Relaxed crystal structures

Sr3Sb4O13 (R3m), relaxed in r2SCAN:
{"group": "R3m", "cell": {"a": 7.423, "c": 18.004}, "sites": [["Sr", "9b", 0.1624, -0.1624, 0.331], ["Sb", "3a", 0, 0, -0.0045], ["Sb", "9b", -0.1666, 0.1666, 0.1625], ["O", "9b", 0.1279, -0.1279, 0.1873], ["O", "9b", -0.1313, 0.1313, 0.0539], ["O", "9b", -0.1258, 0.1258, 0.8041], ["O", "9b", 0.1299, -0.1299, 0.9368], ["O", "3a", 0, 0, 0.3619]]}

Sr2CoSbO6 (R-3), no spin, relaxed in r2SCAN:
{"group": "R-3", "cell": {"a": 5.526, "c": 13.367}, "sites": [["Sr", "6c", 0, 0, 0.2493], ["Co", "3a", 0, 0, 0], ["Sb", "3b", 0, 0, 0.5], ["O", "18f", 0.2079, 0.3305, 0.0826]]}

Sr2AlSbO6 (P4/mmm), relaxed in r2SCAN:
{"group": "P4/mmm", "cell": {"a": 5.49, "c": 3.931}, "sites": [["Sr", "2e", 0, 0.5, 0.5], ["Al", "1a", 0, 0, 0], ["Sb", "1c", 0.5, 0.5, 0], ["O", "4j", 0.2493, 0.2493, 0], ["O", "1b", 0, 0, 0.5], ["O", "1d", 0.5, 0.5, 0.5]]}

Sr2AlSbO6 (I4/mmm), relaxed in r2SCAN:
{"group": "I4/mmm", "cell": {"a": 5.497, "c": 15.585}, "sites": [["Sr", "4c", 0, 0.5, 0], ["Sr", "4d", 0, 0.5, 0.25], ["Sb", "4e", 0, 0, 0.1288], ["Al", "4e", 0, 0, 0.3806], ["O", "2a", 0, 0, 0], ["O", "2b", 0, 0, 0.5], ["O", "4e", 0, 0, 0.2541], ["O", "16m", 0.2522, 0.2522, 0.125]]}

Sr2AlSbO6 (Cmcm), relaxed in r2SCAN:
{"group": "Cmcm", "cell": {"a": 7.794, "b": 11.038, "c": 5.49}, "sites": [["Sr", "8g", 0.2381, 0.3779, 0.25], ["Sb", "4c", 0, 0.1315, 0.25], ["Al", "4c", 0, 0.6168, 0.25], ["O", "4a", 0, 0, 0], ["O", "4b", 0, 0.5, 0], ["O", "8f", 0, 0.2538, -0.0055], ["O", "8g", 0.2502, 0.1239, 0.25]]}

Sr2GaSbO6 (P21/m), relaxed in r2SCAN:
{"group": "P2_1/m", "cell": {"a": 5.583, "b": 7.842, "c": 5.621, "beta": 90.06}, "sites": [["Sr", "2e", 0.0069, 0.25, 1.0029], ["Sr", "2e", 0.5133, 0.25, 0.5054], ["Ga", "2c", 0, 0, 0.5], ["Sb", "2b", 0.5, 0, 0], ["O", "2e", 0.5006, 0.25, 0.0572], ["O", "2e", 0.9937, 0.25, 0.4545], ["O", "4f", 0.2665, 0.0282, 0.7425], ["O", "4f", 0.2407, 0.9745, 0.2318]]}

Sr2AlSbO6 (R-3m), relaxed in r2SCAN:
{"group": "R-3m", "cell": {"a": 5.5, "c": 27.155}, "sites": [["Sr", "3a", 0, 0, 0], ["Sr", "3b", 0, 0, 0.5], ["Sr", "6c", 0, 0, 0.2417], ["Sb", "6c", 0, 0, 0.3781], ["Al", "6c", 0, 0, 0.1297], ["O", "9e", 0.5, 0, 0], ["O", "9d", 0.5, 0, 0.5], ["O", "18h", 0.1629, -0.1629, 0.0834]]}

Sr2AlSbO6 (P63mc), relaxed in r2SCAN:
{"group": "P6_3mc", "cell": {"a": 5.558, "c": 9.409}, "sites": [["Sr", "2a", 0, 0, 0], ["Sr", "2b", "1/3", "2/3", 0.2938], ["Sb", "2b", "1/3", "2/3", 0.6645], ["Al", "2b", "1/3", "2/3", 0.9437], ["O", "6c", 0.1801, 0.8199, 0.806], ["O", "6c", 0.5022, 0.4978, 0.5485]]}
